Sr3Zn3Si2Ge (R32)

Sr3Zn3Si2Ge was derived from LaZnSi (P-6m2; itself a constructed crystal) by replacing La by Sr, then replacing 33.3% of the Si by Ge in an ordered pattern.

Method
We optimised the atoms and lattice with plane-wave r2SCAN in our DFT code, keeping the symmetry. For comparison we relaxed it with the hybrid HSE06 (our DFT code) and PBEsol (our DFT code).

Computing times, on virtual CPUs of a shared AMD EPYC server
Method | k-points | One run
r2SCAN (our DFT code) | 6×6×6 | 75 s on 1 CPU
PBEsol (our DFT code) | 6×6×6 | 43 s on 1 CPU
r2SCAN+D3(BJ) (GPAW) | 6×6×6 | not given
HSE06 (our DFT code) | 6×6×6 | 1.9 min on 6 CPUs
One run is the wall time to compute the 9-atom cell from scratch, at fixed geometry with those k-points, plus any analysis of its bands, orbitals and charges, which differs between methods.

HSE06 tends to make a metal's bands too wide and its moments too large, so a GGA is often nearer to measurement. The density of states is a broadened average over interpolated bands, and can be 20% or more from the value at the Fermi level itself.

Structure
The crystal is trigonal (R32). Its primitive cell in POSCAR format:
Sr3Zn3Si2Ge
1.0
4.2473 0 4.6439
-2.1236 3.6783 4.6439
-2.1236 -3.6783 4.6439
Ge Si Zn Sr
1 2 3 3
Direct
0.5 0.1667 0.8333
0.8335 0.5002 0.1669
0.1665 0.8331 0.4998
0.1619 0.5048 0.8333
0.5 0.8285 0.1715
0.8381 0.1667 0.4952
0 0.0003 0.9997
0.3337 0.333 0.3333
0.6663 0.6667 0.667

Properties
Formation energy (eV/atom): r2SCAN gives −0.531, HSE06 gives −0.457, PBEsol gives −0.465
Volume per atom (Å³): r2SCAN gives 24.18, HSE06 gives 24.58, PBEsol gives 23.49
Bulk modulus (GPa): r2SCAN gives 54, HSE06 gives 50, PBEsol gives 54
Density of states within 0.4 eV of E_F (states/eV per atom): r2SCAN gives 0.31, HSE06 gives 0.24, PBEsol gives 0.37
Shear modulus (GPa): r2SCAN gives 40, HSE06 gives 38, PBEsol gives 39
Debye temperature from elasticity (K): r2SCAN gives 339, HSE06 gives 332, PBEsol gives 333

It has no band gap in r2SCAN. It has none in HSE06 either.

Stability
At 0 K, PBEsol finds no imaginary vibration at the zone centre.